Relaxed structures from a DFT study of these cases:
- N on Si's site with added H near the interface of HfO2/SiO2 on Si0.75Ge0.25(001) strained to Si
- N on Si's site near the interface of HfO2/SiO2 on Si0.75Ge0.25(001) strained to Si

They can include metastable forms and reference structures, such as a clean host or a free molecule. Learned potentials proposed many of the starting structures, and made any amorphous part.

A periodic cell (Ge22H5Hf33NO130Si99, charge -1, net moment 1 μB), relaxed in r2SCAN:
290
Lattice="10.8885 0 0 0 10.8885 0 1.0626 -0.3853 38.1647" pbc="T T T"
O 2.842 2.763 0.047
O 8.315 8.125 0.102
Si 4.045 3.863 0.219
Si 9.474 9.268 0.202
Si 1.597 1.746 0.327
Si 1.999 7.059 0.298
Si 4.073 9.383 0.275
Si 7.206 6.978 0.405
Si 7.504 1.799 0.486
Si 9.145 3.567 0.481
Ge 2.833 0.054 1.536
Si 0.245 8.139 1.494
Si 8.514 0.047 1.632
Si 5.676 2.773 1.59
Si 3.069 5.504 1.635
Ge 5.591 8.179 1.629
Ge 8.306 5.385 1.73
Ge 0.071 2.753 1.762
Si 4.303 1.38 2.927
Ge 1.562 4.209 2.997
Si 9.812 6.787 2.956
Si 1.523 9.519 2.963
Ge 7.024 9.61 2.969
Si 6.911 4.079 3.121
Si 4.337 6.801 3.106
Si 9.769 1.287 3.168
Ge 8.409 8.155 4.344
Si 5.622 0.049 4.364
Ge 2.943 2.736 4.352
Si 8.341 2.704 4.415
Si 0.204 5.508 4.43
Si 2.912 8.196 4.362
Si 5.649 5.458 4.503
Si 0.262 10.838 4.463
Si 4.289 9.557 5.744
Si 1.596 1.365 5.788
Si 6.99 1.357 5.763
Si 4.259 4.105 5.794
Si 9.727 4.09 5.758
Si 7.043 6.815 5.801
Si 1.569 6.852 5.755
Si 9.751 9.511 5.774
Si 0.208 2.731 7.125
Ge 5.62 2.711 7.145
Si 5.659 8.193 7.117
Si 2.971 0.042 7.153
Ge 8.378 -0.014 7.153
Ge 2.9 5.486 7.173
Si 8.412 5.467 7.157
Ge 11.076 8.144 7.181
Si 9.777 1.367 8.524
Si 1.515 4.093 8.534
Ge 7.003 4.127 8.532
Si 4.324 6.856 8.52
Si 7.012 9.489 8.54
Ge 1.58 9.573 8.545
Si 4.288 1.366 8.578
Si 9.721 6.787 8.6
Si 5.71 0 9.884
Si 11.083 0.015 9.944
Ge 8.361 2.677 9.92
Si 2.954 2.826 9.872
Si 5.597 5.475 9.9
Si 11.076 5.432 9.963
Ge 2.973 8.192 9.971
Si 8.356 8.151 9.963
Si 1.639 1.403 11.167
Si 6.989 1.319 11.308
Si 4.377 4.064 11.283
Si 9.677 4.071 11.296
Si 1.568 6.797 11.322
Si 6.973 6.759 11.293
Si 9.699 9.544 11.348
Si 4.409 9.582 11.298
Ge 11.078 2.642 12.545
Ge 3.171 0.249 12.592
Si 3.023 5.49 12.631
Ge 8.186 5.285 12.745
Ge 5.694 8.16 12.737
Si 11.107 8.178 12.684
Si 8.313 -0.006 12.771
H 5.471 2.893 12.848
N 5.739 2.622 13.824
Si 1.726 9.65 13.843
Ge 1.6 4.064 13.864
Si 9.698 6.761 14.04
Si 9.77 1.303 14.056
Si 4.233 6.88 14.163
Si 4.509 1.463 14.338
Ge 7.05 9.499 14.324
Si 6.834 3.882 14.403
Si 10.925 5.175 15.216
Si 0.581 0.187 15.275
Si 2.669 2.528 15.269
Si 3.278 8.761 15.349
Si 8.736 2.91 15.394
Si 5.805 5.732 15.487
Si 5.111 10.37 15.485
Si 8.248 7.789 15.596
O 1.596 1.385 15.752
O 9.842 4.062 15.834
O 7.061 6.707 15.886
H 0.78 5.813 16.326
O 3.007 3.386 16.616
O 11.206 10.249 16.685
O 8.286 2.113 16.767
O 2.472 8.628 16.822
O 5.066 5.486 16.938
H 5.418 10.614 16.927
O 8.886 8.057 17.107
Si 1.277 9.359 17.657
O 6.492 3.574 17.976
Si 7.865 2.73 18.194
Si 2.588 3.395 18.164
O 10.035 5.918 18.181
O 1.066 3.982 18.323
Si 5.315 4.654 18.282
Si 9.776 7.508 18.347
O 11.202 8.271 18.382
O 9.207 3.499 18.738
O 2.682 1.899 18.753
O 3.85 4.19 18.847
Si 10.496 4.512 18.847
O 1.96 10.255 18.833
O 7.388 1.576 19.205
O 5.975 5.54 19.474
Si 2.062 0.744 19.674
O 8.993 7.744 19.792
O 0.562 1.267 20.055
O 6.649 10.09 20.16
Si 7.515 0.564 20.436
O 10.717 4.784 20.421
O 9.113 0.268 20.593
O 2.915 0.562 21.038
Si 6.373 5.174 20.993
Si 10.382 1.03 21.213
O 7.812 4.524 21.304
Si 9.182 7.985 21.383
Hf 5.984 8.8 21.47
O 5.268 4.143 21.62
O 6.356 6.654 21.686
O 7.082 1.199 21.849
O 3.237 5.751 21.832
O 10.344 8.952 21.762
Hf 9.707 4.46 22.006
O 10.026 2.412 22.067
O 4.134 8.227 22.061
O 7.836 8.563 22.213
O 2.83 3.135 22.337
O 9.309 6.581 22.253
O 1.534 7.691 22.318
Si 3.868 4.357 22.361
O 11.03 0.274 22.499
Si 2.997 7.178 22.538
O 5.378 10.269 22.747
Hf 3.132 1.023 22.943
O 11.28 4.811 23.326
Hf 0.676 9.228 23.289
Hf 7.566 6.628 23.494
O 2.568 9.949 23.458
Hf 6.563 0.836 23.718
O 4.886 1.946 23.754
O 1.578 1.801 23.903
O 3.821 4.592 24.02
O 6.455 5 23.989
Hf 10.421 1.53 24.117
O 8.846 4.862 24.13
O 8.398 1.977 24.185
O 3.328 7.197 24.214
O 5.864 7.604 24.215
Hf 1.83 3.815 24.344
Hf 4.423 9.181 24.29
O 11.448 7.821 24.827
Hf 10.415 6.029 24.902
O 10.616 10.591 24.897
O 8.711 7.447 24.956
Hf 5.025 5.913 25.15
O 6.206 10.13 25.065
O 3.705 0.322 25.229
Hf 7.49 3.6 25.178
O 10.986 3.057 25.425
O 1.362 5.47 25.642
O 6.566 1.658 25.72
Hf 4.526 2.186 25.886
O 2.702 2.998 26.069
O 5.573 3.999 26.096
Hf 2.142 7.306 26.175
O 3.701 8.759 26.197
O 6.684 6.259 26.491
O 3.745 6.011 26.673
O 8.585 9.76 26.692
O 9.772 5.986 26.776
Hf 6.799 -0.258 26.929
Hf 8.28 7.575 26.948
O 1.44 0.761 27.01
O 1.264 9.107 27.033
Hf 10.506 10.408 26.952
O 7.982 3.746 27.071
Hf 3.005 10.46 27.068
O 9.909 1.439 27.2
Hf 0.923 2.7 27.322
O 4.678 0.875 27.519
O 6.476 8.8 27.721
Hf 6.494 4.901 28.056
O 1.933 6.894 28.237
O 9.955 7.934 28.186
O 7.254 1.119 28.36
O 10.375 3.902 28.363
Hf 8.862 2.484 28.541
O 2.224 3.779 28.481
O 4.888 3.654 28.616
Hf 3.362 5.458 28.656
O 8.005 6.159 28.713
Hf 9.937 5.841 28.915
O 5.208 6.372 29.012
O 2.754 9.71 29.032
O 10.604 10.322 29.035
Hf 0.817 8.498 29.141
Hf 5.583 1.868 29.367
O 0.91 1.853 29.504
O 7.284 3.457 29.565
Hf 5.748 8.31 29.551
O 5.398 10.47 29.821
O 3.713 1.493 30.053
O 11.055 6.92 30.272
O 9.267 1.871 30.433
Hf 2.342 2.955 30.36
O 2.892 5.095 30.541
O 7.366 8.185 30.524
Hf 10.885 0.476 30.746
Hf 3.595 10.349 30.682
O 9.521 4.656 30.89
O 4.384 8.454 31.045
O 0.897 9.346 31.048
O 5.832 2.494 31.394
Hf 7.913 3.231 31.557
O 1.93 0.84 31.756
O 1.035 3.671 31.806
Si 10.557 4.488 32.11
Si 7.693 8.385 32.094
O 3.481 3.361 32.23
O 7.053 4.918 32.22
Hf 11.147 7.852 32.306
O 9.861 0.079 32.431
O 2.374 7.194 32.415
O 9.154 7.823 32.356
O 7.445 9.934 32.459
Hf 2.493 5.166 32.621
Si 4.814 2.584 32.671
O 7.782 1.685 32.775
O 11.216 5.795 32.779
O 6.479 7.575 32.909
O 3.192 9.819 32.854
O 4.246 1.094 33.026
Si 8.387 0.228 33.075
Si 2.731 0.458 33.146
O 4.705 5.926 33.092
Hf 4.034 7.933 33.122
O 9.729 3.569 33.201
Si 6.355 5.921 33.243
O 5.428 3.303 33.997
O 11.177 8.712 34.086
O 1.905 0.763 34.459
O 2.423 5.174 34.576
O 8.238 0.044 34.694
O 7.167 5.82 34.651
Si 9.957 3.416 34.87
O 3.393 7.586 34.969
O 11.488 2.867 35.188
O 8.762 2.487 35.394
O 9.619 4.898 35.4
O 9.239 7.453 35.378
O 3.468 2.529 35.456
Si 5.096 2.783 35.53
Si 10.736 8.124 35.52
Si 1.937 1.948 35.582
Si 8.471 6.045 35.613
Si 2.418 6.424 35.604
Si 7.784 1.218 35.711
O 6.171 1.545 35.655
O 11.796 6.952 35.86
O 5.433 3.785 36.767
O 10.805 9.198 36.76
O 1.846 1.26 37.039
O 2.827 5.853 37.066
O 7.86 5.968 37.109
O 8.119 0.753 37.205
H 5.786 9.566 37.228
H 10.698 3.61 37.321
O 4.024 7.898 37.953

A periodic cell (Ge22H5Hf33NO130Si99, charge -2), relaxed in r2SCAN:
290
Lattice="10.8885 0 0 0 10.8885 0 1.0626 -0.3853 38.1647" pbc="T T T"
O 2.845 2.759 0.04
O 8.32 8.122 0.099
Si 4.047 3.859 0.22
Si 9.478 9.265 0.204
Si 1.6 1.743 0.328
Si 2.004 7.055 0.3
Si 4.078 9.38 0.279
Si 7.21 6.976 0.408
Si 7.509 1.796 0.487
Si 9.149 3.563 0.482
Ge 2.836 0.05 1.537
Si 0.249 8.135 1.497
Si 8.517 0.043 1.634
Si 5.68 2.768 1.587
Si 3.072 5.499 1.637
Ge 5.596 8.176 1.633
Ge 8.31 5.381 1.73
Ge 0.075 2.75 1.763
Si 4.31 1.375 2.924
Ge 1.567 4.202 3.001
Si 9.818 6.782 2.959
Si 1.528 9.514 2.967
Ge 7.031 9.605 2.975
Si 6.917 4.069 3.117
Si 4.342 6.795 3.108
Si 9.775 1.281 3.17
Si 5.628 0.046 4.366
Ge 2.952 2.729 4.354
Si 8.345 2.696 4.416
Si 0.209 5.501 4.435
Ge 8.415 8.148 4.35
Si 2.919 8.191 4.367
Si 5.656 5.449 4.501
Si 0.27 10.834 4.467
Si 4.295 9.555 5.746
Si 1.605 1.363 5.792
Si 6.994 1.353 5.769
Si 4.265 4.101 5.796
Si 9.729 4.083 5.762
Si 1.573 6.847 5.759
Si 7.045 6.804 5.802
Si 9.756 9.508 5.778
Si 0.213 2.725 7.127
Si 5.665 8.185 7.113
Si 2.982 0.042 7.161
Ge 8.383 -0.019 7.159
Ge 5.624 2.708 7.152
Ge 2.906 5.482 7.177
Si 8.411 5.456 7.164
Ge 11.081 8.14 7.186
Si 9.781 1.367 8.529
Si 1.522 4.083 8.537
Ge 7.012 4.112 8.547
Si 4.333 6.851 8.521
Si 7.012 9.48 8.54
Ge 1.59 9.569 8.549
Si 4.305 1.357 8.592
Si 9.725 6.778 8.602
Si 5.752 0.009 9.895
Si 11.089 0.011 9.944
Ge 8.342 2.634 9.938
Si 2.966 2.825 9.879
Si 5.598 5.469 9.904
Si 11.078 5.421 9.966
Si 8.363 8.146 9.962
Ge 2.983 8.189 9.975
Si 1.643 1.404 11.166
Si 4.366 4.082 11.299
Si 9.667 4.056 11.285
Si 1.56 6.803 11.323
Si 6.974 6.757 11.292
Si 4.424 9.59 11.287
Si 6.913 1.376 11.374
Si 9.702 9.543 11.352
Ge 11.075 2.639 12.544
Ge 3.181 0.252 12.588
Si 3.011 5.508 12.632
Si 8.307 0.002 12.733
Ge 8.183 5.277 12.74
Ge 5.698 8.164 12.735
Si 11.105 8.181 12.685
H 5.426 2.94 12.886
Si 1.729 9.656 13.842
N 5.689 2.674 13.867
Ge 1.599 4.065 13.858
Si 9.758 1.291 14.045
Si 9.694 6.758 14.037
Si 4.233 6.887 14.162
Si 4.499 1.47 14.347
Ge 7.066 9.511 14.311
Si 6.829 3.898 14.414
Si 10.92 5.169 15.21
Si 0.572 0.188 15.273
Si 2.656 2.526 15.271
Si 3.284 8.77 15.346
Si 8.731 2.905 15.385
Si 5.808 5.748 15.492
Si 5.124 10.375 15.475
Si 8.249 7.8 15.592
O 1.571 1.397 15.763
O 9.838 4.055 15.831
O 7.052 6.734 15.904
H 0.774 5.805 16.323
O 2.999 3.387 16.617
O 11.207 10.245 16.684
O 8.282 2.111 16.763
O 2.482 8.636 16.824
O 5.065 5.493 16.942
H 5.43 10.614 16.92
O 8.899 8.063 17.103
Si 1.281 9.36 17.656
O 6.488 3.573 17.976
Si 7.862 2.727 18.189
Si 2.586 3.393 18.164
O 10.035 5.916 18.179
O 1.064 3.978 18.329
Si 5.313 4.654 18.281
Si 9.783 7.508 18.342
O 11.212 8.266 18.381
O 9.203 3.497 18.735
O 2.686 1.899 18.756
O 3.848 4.191 18.846
Si 10.492 4.509 18.846
O 1.959 10.257 18.837
O 7.386 1.572 19.2
O 5.972 5.536 19.476
Si 2.068 0.745 19.68
O 8.998 7.741 19.787
O 0.569 1.271 20.062
O 6.654 10.082 20.15
Si 7.521 0.555 20.427
O 10.709 4.781 20.421
O 9.122 0.263 20.573
O 2.921 0.563 21.043
Si 6.371 5.167 20.995
Si 10.382 1.027 21.211
O 7.808 4.515 21.303
Si 9.182 7.978 21.38
Hf 5.983 8.795 21.463
O 5.265 4.137 21.622
O 6.355 6.647 21.688
O 7.098 1.186 21.844
O 3.236 5.744 21.841
O 10.345 8.944 21.759
Hf 9.703 4.455 22.009
O 4.131 8.22 22.048
O 10.022 2.408 22.064
O 7.837 8.557 22.207
O 2.826 3.132 22.34
O 9.306 6.576 22.251
O 1.532 7.685 22.319
Si 3.868 4.35 22.368
O 11.017 0.268 22.5
Si 2.997 7.176 22.538
O 5.395 10.253 22.741
Hf 3.137 1.024 22.955
O 11.275 4.806 23.326
Hf 0.675 9.225 23.288
O 2.566 9.945 23.45
Hf 7.563 6.627 23.495
Hf 6.578 0.828 23.716
O 4.907 1.944 23.734
O 1.568 1.797 23.902
O 3.823 4.58 24.028
O 6.448 4.999 23.991
Hf 10.416 1.526 24.118
O 8.84 4.862 24.13
O 8.397 1.982 24.181
O 3.327 7.195 24.213
O 5.862 7.603 24.212
Hf 1.827 3.809 24.347
Hf 4.42 9.186 24.29
O 11.445 7.821 24.826
Hf 10.412 6.028 24.9
O 10.617 10.588 24.899
O 8.709 7.451 24.952
O 6.194 10.127 25.07
O 3.699 0.325 25.212
Hf 7.479 3.597 25.177
Hf 5.021 5.917 25.153
O 10.977 3.058 25.425
O 1.359 5.472 25.639
O 6.562 1.662 25.716
Hf 4.51 2.19 25.856
O 2.685 3.006 26.082
O 5.567 4.006 26.11
Hf 2.135 7.309 26.178
O 3.697 8.756 26.197
O 6.679 6.267 26.489
O 3.739 6.015 26.677
O 8.574 9.77 26.692
O 9.772 5.992 26.775
Hf 6.767 -0.253 26.933
Hf 8.274 7.59 26.945
O 1.434 0.764 27.017
O 1.258 9.11 27.033
Hf 10.495 10.407 26.952
O 7.979 3.752 27.068
Hf 3.008 10.467 27.059
O 9.906 1.442 27.2
Hf 0.919 2.702 27.321
O 4.691 0.888 27.512
O 6.492 8.787 27.726
Hf 6.489 4.909 28.052
O 1.923 6.896 28.238
O 9.952 7.945 28.181
O 7.255 1.124 28.361
O 10.369 3.906 28.364
Hf 8.855 2.488 28.534
O 2.212 3.788 28.488
O 4.871 3.694 28.648
Hf 3.364 5.461 28.66
O 8.003 6.164 28.712
Hf 9.934 5.848 28.906
O 5.205 6.387 29.012
O 2.744 9.713 29.031
O 10.598 10.327 29.039
Hf 0.813 8.504 29.138
Hf 5.574 1.881 29.34
O 0.906 1.859 29.51
Hf 5.751 8.316 29.548
O 7.277 3.463 29.558
O 5.394 10.469 29.808
O 3.709 1.496 30.045
O 11.044 6.928 30.274
O 9.26 1.876 30.432
Hf 2.341 2.96 30.358
O 2.882 5.108 30.546
O 7.366 8.187 30.53
Hf 10.881 0.482 30.743
Hf 3.594 10.352 30.673
O 9.516 4.656 30.893
O 4.385 8.459 31.048
O 0.893 9.35 31.05
O 5.829 2.498 31.386
Hf 7.905 3.232 31.547
O 1.931 0.842 31.754
O 1.033 3.672 31.809
Si 10.553 4.487 32.111
Si 7.691 8.391 32.098
O 3.481 3.366 32.228
O 7.053 4.923 32.22
Hf 11.144 7.855 32.302
O 9.858 0.086 32.432
O 2.37 7.198 32.417
O 9.151 7.83 32.365
O 7.441 9.94 32.461
Hf 2.488 5.168 32.618
Si 4.815 2.588 32.665
O 7.778 1.692 32.776
O 11.212 5.796 32.778
O 6.479 7.58 32.915
O 3.193 9.823 32.854
O 4.247 1.099 33.024
Si 8.384 0.236 33.074
Si 2.732 0.462 33.142
O 4.706 5.93 33.093
Hf 4.032 7.936 33.117
O 9.731 3.57 33.206
Si 6.355 5.925 33.243
O 5.428 3.304 33.995
O 11.177 8.713 34.086
O 1.907 0.766 34.456
O 2.425 5.176 34.576
O 8.237 0.048 34.693
O 7.169 5.822 34.651
Si 9.959 3.417 34.872
O 3.394 7.59 34.968
O 11.49 2.868 35.19
O 8.764 2.488 35.398
O 9.62 4.899 35.404
O 9.241 7.454 35.379
O 3.469 2.531 35.455
Si 5.097 2.786 35.528
Si 10.738 8.125 35.52
Si 1.939 1.948 35.582
Si 8.472 6.046 35.615
Si 2.42 6.426 35.603
Si 7.785 1.22 35.713
O 6.173 1.548 35.655
O 11.797 6.952 35.86
O 5.434 3.786 36.766
O 10.808 9.198 36.761
O 1.849 1.256 37.037
O 2.829 5.854 37.065
O 7.86 5.969 37.11
O 8.121 0.749 37.205
H 5.791 9.561 37.23
H 10.707 3.605 37.322
O 4.031 7.892 37.953

A periodic cell (Ge22H5Hf33NO130Si99, charge -2), relaxed in r2SCAN:
290
Lattice="10.8885 0 0 0 10.8885 0 1.0626 -0.3853 38.1647" pbc="T T T"
O 2.802 2.762 0.05
O 8.274 8.128 0.099
Si 4.009 3.855 0.234
Si 9.44 9.262 0.212
Si 1.559 1.743 0.334
Si 1.958 7.05 0.31
Si 4.025 9.382 0.293
Si 7.168 6.977 0.409
Si 7.457 1.791 0.503
Si 9.094 3.561 0.499
Si 0.198 8.126 1.513
Ge 2.782 0.05 1.553
Si 8.468 0.038 1.645
Si 5.625 2.761 1.614
Si 3.023 5.495 1.65
Ge 5.547 8.173 1.636
Ge 8.256 5.384 1.743
Ge 10.915 2.745 1.768
Si 4.237 1.376 2.955
Ge 1.51 4.201 3.014
Si 9.758 6.784 2.979
Si 1.47 9.515 2.982
Ge 6.975 9.604 2.986
Si 6.862 4.078 3.137
Si 4.29 6.798 3.118
Si 9.72 1.284 3.181
Si 5.567 0.046 4.377
Ge 2.867 2.722 4.389
Si 8.29 2.701 4.432
Si 0.147 5.496 4.449
Ge 8.351 8.148 4.373
Si 2.864 8.193 4.377
Si 5.595 5.454 4.521
Si 0.203 10.832 4.484
Si 1.507 1.358 5.841
Si 6.928 1.359 5.775
Si 4.206 4.091 5.804
Si 9.668 4.084 5.79
Si 1.514 6.847 5.764
Si 6.985 6.806 5.835
Si 9.689 9.515 5.8
Si 4.234 9.56 5.762
Si 5.605 8.201 7.141
Si 2.919 0.043 7.179
Ge 8.302 -0.006 7.172
Ge 5.572 2.717 7.17
Si 10.978 2.706 7.199
Ge 2.837 5.462 7.172
Si 8.353 5.454 7.196
Ge 11.023 8.141 7.19
Si 1.444 4.082 8.543
Si 4.25 6.851 8.503
Si 4.255 1.359 8.603
Si 9.598 1.38 8.631
Ge 6.959 4.103 8.592
Si 9.675 6.787 8.617
Si 6.955 9.501 8.573
Ge 1.517 9.576 8.555
Si 5.649 -0.01 9.938
Si 10.989 0.009 9.93
Si 2.872 2.791 9.867
Si 5.587 5.544 9.883
Si 11.015 5.412 9.979
Ge 2.897 8.156 9.958
Si 8.325 8.168 9.973
Ge 8.154 2.635 10.137
Si 1.528 1.381 11.15
Si 4.196 4.232 11.209
Si 9.607 4.094 11.33
Si 1.509 6.775 11.332
Si 6.957 6.802 11.319
Si 4.316 9.534 11.279
Si 9.705 9.508 11.374
Si 6.818 1.141 11.659
H 5.072 3.328 12.002
Ge 2.927 0.08 12.527
Ge 11.05 2.677 12.551
Si 2.978 5.569 12.69
Si 11.06 8.12 12.703
Ge 8.203 5.383 12.785
Ge 5.678 8.205 12.754
Si 8.423 -0.06 12.86
N 5.797 1.594 12.87
Si 4.542 1.23 13.899
Ge 1.621 4.056 13.868
Si 1.637 9.525 13.869
Si 9.812 1.366 14.126
Si 9.693 6.774 14.081
Si 4.3 6.863 14.197
Si 6.855 4.016 14.267
Ge 7.076 9.512 14.373
Si 2.897 2.505 15.087
Si 10.968 5.19 15.223
Si 0.676 0.21 15.271
Si 8.708 3.056 15.344
Si 3.29 8.714 15.329
Si 5.053 10.361 15.402
Si 5.962 5.768 15.5
O 1.886 1.283 15.556
Si 8.27 7.842 15.652
O 9.933 4.068 15.887
O 7.014 6.9 16.08
H 0.857 5.869 16.289
O 3.167 3.267 16.525
O 8.232 2.217 16.695
H 5.24 -0.1 16.824
O 2.516 8.613 16.828
O 11.344 10.371 16.753
O 5.141 5.421 16.897
O 8.998 8.119 17.126
Si 1.365 9.384 17.676
Si 2.658 3.352 18.045
O 6.524 3.565 18.136
Si 7.914 2.738 18.171
O 1.132 3.952 18.202
O 10.13 5.935 18.179
Si 5.339 4.656 18.274
Si 9.868 7.527 18.348
O 11.278 8.309 18.411
O 2.727 1.878 18.698
O 9.274 3.493 18.702
O 3.859 4.185 18.789
Si 10.577 4.489 18.77
O 2.076 10.223 18.883
O 7.531 1.512 19.145
O 5.935 5.591 19.477
Si 2.137 0.748 19.657
O 9.073 7.736 19.799
O 0.627 1.254 20.036
O 6.723 10.074 20.146
Si 7.591 0.549 20.411
O 10.809 4.721 20.364
O 9.181 0.238 20.63
O 2.993 0.608 21.028
Si 6.405 5.176 20.961
Si 10.456 1.023 21.2
O 7.86 4.543 21.254
Si 9.236 7.979 21.386
Hf 6.038 8.783 21.438
O 5.317 4.137 21.615
O 6.396 6.642 21.69
O 7.123 1.208 21.809
O 3.287 5.754 21.831
O 10.377 8.958 21.799
Hf 9.77 4.462 21.937
O 10.081 2.406 22.053
O 4.187 8.228 22.068
O 9.371 6.569 22.249
O 7.88 8.54 22.205
O 2.863 3.148 22.336
O 1.584 7.697 22.312
Si 3.917 4.357 22.353
O 11.128 0.286 22.488
Si 3.046 7.18 22.533
O 5.462 10.245 22.726
Hf 3.166 1.037 22.934
O 11.313 4.804 23.303
Hf 0.733 9.237 23.29
O 2.631 9.955 23.445
Hf 7.607 6.607 23.476
Hf 6.613 0.839 23.68
O 4.93 1.939 23.727
O 1.622 1.815 23.912
O 3.869 4.586 24.016
O 6.491 4.988 23.992
Hf 10.466 1.543 24.094
O 8.882 4.855 24.118
O 8.44 1.975 24.166
O 3.37 7.194 24.21
O 5.91 7.592 24.218
Hf 1.871 3.826 24.332
Hf 4.48 9.178 24.27
O 11.486 7.827 24.821
Hf 10.448 6.029 24.878
O 8.745 7.443 24.94
O 10.657 10.605 24.884
Hf 5.064 5.913 25.149
O 6.241 10.138 25.052
O 3.74 0.333 25.226
Hf 7.533 3.596 25.17
O 11.015 3.066 25.416
O 1.396 5.478 25.623
O 6.602 1.664 25.698
Hf 4.558 2.191 25.86
O 2.736 3.011 26.067
O 5.612 4.003 26.108
Hf 2.177 7.313 26.167
O 3.735 8.765 26.182
O 6.715 6.27 26.493
O 3.776 6.014 26.67
O 8.623 9.763 26.677
O 9.808 5.991 26.759
Hf 6.836 -0.246 26.909
Hf 8.315 7.579 26.931
Hf 10.542 10.416 26.937
O 1.474 0.769 27.009
O 1.299 9.116 27.026
O 8.016 3.751 27.068
Hf 3.046 10.469 27.054
O 9.941 1.446 27.195
Hf 0.954 2.708 27.306
O 4.716 0.897 27.513
O 6.512 8.816 27.717
Hf 6.523 4.907 28.049
O 1.96 6.899 28.229
O 9.989 7.939 28.174
O 7.283 1.128 28.351
O 10.406 3.907 28.357
Hf 8.892 2.489 28.534
O 2.246 3.787 28.478
O 4.908 3.684 28.634
Hf 3.396 5.461 28.652
O 8.041 6.161 28.705
Hf 9.971 5.848 28.899
O 5.236 6.39 29.008
O 2.784 9.714 29.027
O 10.631 10.327 29.026
Hf 0.846 8.504 29.133
Hf 5.604 1.876 29.351
O 0.927 1.859 29.503
Hf 5.767 8.328 29.539
O 7.305 3.457 29.558
O 5.42 10.488 29.823
O 3.731 1.505 30.044
O 11.077 6.928 30.267
O 9.286 1.874 30.431
Hf 2.358 2.964 30.353
O 2.902 5.109 30.537
O 7.381 8.192 30.517
Hf 10.902 0.48 30.737
Hf 3.616 10.362 30.678
O 9.537 4.658 30.886
O 4.408 8.469 31.046
O 0.914 9.352 31.044
O 5.847 2.501 31.392
Hf 7.928 3.235 31.549
O 1.947 0.846 31.749
O 1.049 3.677 31.806
Si 10.57 4.493 32.108
Si 7.706 8.389 32.087
O 3.495 3.37 32.221
O 7.064 4.921 32.214
O 9.166 7.824 32.347
Hf 11.159 7.861 32.301
O 9.876 0.081 32.427
O 2.385 7.205 32.412
O 7.461 9.937 32.457
Hf 2.506 5.174 32.614
Si 4.827 2.593 32.667
O 7.798 1.689 32.767
O 11.228 5.803 32.774
O 6.494 7.579 32.903
O 3.205 9.827 32.855
O 4.256 1.104 33.024
Si 8.402 0.233 33.072
Si 2.741 0.466 33.142
O 4.714 5.934 33.081
Hf 4.044 7.941 33.118
O 9.739 3.577 33.2
Si 6.363 5.925 33.234
O 5.426 3.313 34.001
O 11.17 8.718 34.085
O 1.904 0.77 34.449
O 2.434 5.179 34.57
O 7.167 5.821 34.646
O 8.245 0.051 34.691
Si 9.956 3.421 34.871
O 3.402 7.587 34.966
O 11.486 2.873 35.189
O 8.758 2.491 35.389
O 9.615 4.902 35.402
O 9.235 7.453 35.376
O 3.463 2.527 35.455
Si 5.09 2.785 35.532
Si 10.731 8.126 35.52
O 6.168 1.547 35.642
Si 1.931 1.948 35.581
Si 8.465 6.046 35.615
Si 2.421 6.427 35.601
Si 7.78 1.223 35.709
O 11.797 6.956 35.845
O 5.417 3.774 36.781
O 10.79 9.189 36.769
O 1.826 1.254 37.032
O 2.81 5.851 37.066
O 7.842 5.967 37.105
O 8.099 0.758 37.205
H 5.732 9.567 37.242
H 10.634 3.591 37.328
O 3.973 7.899 37.968
